Relaxed crystal structures

KSmMo2O8 (I-4), relaxed in r2SCAN:
{"group": "I-4", "cell": {"a": 5.354, "c": 11.779}, "sites": [["K", "2a", 0, 0, 0], ["Sm", "2c", 0, 0.5, 0.25], ["Mo", "2b", 0, 0, 0.5], ["Mo", "2d", 0, 0.5, 0.75], ["O", "8g", 0.1255, 0.2394, 0.4124], ["O", "8g", 0.1599, 0.7365, 0.8265]]}

RbLaMo2O8 (I-4), relaxed in r2SCAN:
{"group": "I-4", "cell": {"a": 5.508, "c": 12.199}, "sites": [["Rb", "2a", 0, 0, 0], ["La", "2c", 0, 0.5, 0.25], ["Mo", "2b", 0, 0, 0.5], ["Mo", "2d", 0, 0.5, 0.75], ["O", "8g", 0.1116, 0.2363, 0.4146], ["O", "8g", 0.1551, 0.729, 0.8242]]}

RbAcMo2O8 (I-4), relaxed in r2SCAN:
{"group": "I-4", "cell": {"a": 5.585, "c": 12.429}, "sites": [["Rb", "2a", 0, 0, 0], ["Ac", "2c", 0, 0.5, 0.25], ["Mo", "2b", 0, 0, 0.5], ["Mo", "2d", 0, 0.5, 0.75], ["O", "8g", 0.1111, 0.2328, 0.4165], ["O", "8g", 0.1469, 0.7276, 0.8242]]}

CsAcMo2O8 (I-4), relaxed in r2SCAN:
{"group": "I-4", "cell": {"a": 5.672, "c": 12.697}, "sites": [["Cs", "2a", 0, 0, 0], ["Ac", "2c", 0, 0.5, 0.25], ["Mo", "2b", 0, 0, 0.5], ["Mo", "2d", 0, 0.5, 0.75], ["O", "8g", 0.0932, 0.2347, 0.4173], ["O", "8g", 0.1519, 0.7221, 0.8208]]}

CsAcMo2O8 (I4/m), relaxed in r2SCAN:
{"group": "I4/m", "cell": {"a": 6.583, "c": 10.164}, "sites": [["Ac", "2a", 0, 0, 0], ["Cs", "2b", 0, 0, 0.5], ["Mo", "4d", 0, 0.5, 0.25], ["O", "16i", 0.0991, 0.3071, 0.1472]]}

RbAcMo2O8 (I4/m), relaxed in r2SCAN:
{"group": "I4/m", "cell": {"a": 6.352, "c": 10.28}, "sites": [["Ac", "2a", 0, 0, 0], ["Rb", "2b", 0, 0, 0.5], ["Mo", "4d", 0, 0.5, 0.25], ["O", "16i", 0.1188, 0.3123, 0.1459]]}

RbLuMo2O8 (P-3m1), relaxed in r2SCAN:
{"group": "P-3m1", "cell": {"a": 5.935, "c": 7.672}, "sites": [["Rb", "1b", 0, 0, 0.5], ["Lu", "1a", 0, 0, 0], ["Mo", "2d", "1/3", "2/3", 0.25], ["O", "2d", "1/3", "2/3", 0.4745], ["O", "6i", 0.1692, 0.8308, 0.1754]]}

KAcMo2O8 (I-4), relaxed in r2SCAN:
{"group": "I-4", "cell": {"a": 5.523, "c": 12.21}, "sites": [["K", "2a", 0, 0, 0], ["Ac", "2c", 0, 0.5, 0.25], ["Mo", "2b", 0, 0, 0.5], ["Mo", "2d", 0, 0.5, 0.75], ["O", "8g", 0.1233, 0.2317, 0.4162], ["O", "8g", 0.1433, 0.7315, 0.8269]]}

RbAcMo2O8 (I-4), relaxed in PBEsol:
{"group": "I-4", "cell": {"a": 5.548, "c": 12.341}, "sites": [["Rb", "2a", 0, 0, 0], ["Ac", "2c", 0, 0.5, 0.25], ["Mo", "2b", 0, 0, 0.5], ["Mo", "2d", 0, 0.5, 0.75], ["O", "8g", 0.112, 0.2344, 0.4159], ["O", "8g", 0.1488, 0.7288, 0.8247]]}

RbAcMo2O8 (C2/m), relaxed in r2SCAN:
{"group": "C2/m", "cell": {"a": 9.824, "b": 6.666, "c": 8.161, "beta": 127.09}, "sites": [["Ac", "2a", 0, 0, 0], ["Rb", "2c", 0, 0, 0.5], ["Mo", "4i", 0.4299, 0, 0.2001], ["O", "4i", 0.3297, 0, 0.3213], ["O", "4i", 0.2477, 0, 0.9417], ["O", "8j", 0.5484, 0.2214, 0.2438]]}

RbAcMo2O8 (I-4m2), relaxed in r2SCAN:
{"group": "I-4m2", "cell": {"a": 7.938, "c": 6.99}, "sites": [["Ac", "2a", 0, 0, 0], ["Rb", "2c", 0, 0.5, 0.25], ["Mo", "2b", 0, 0, 0.5], ["Mo", "2d", 0, 0.5, 0.75], ["O", "8i", 0, 0.1685, 0.3346], ["O", "8i", 0, 0.3167, 0.8949]]}
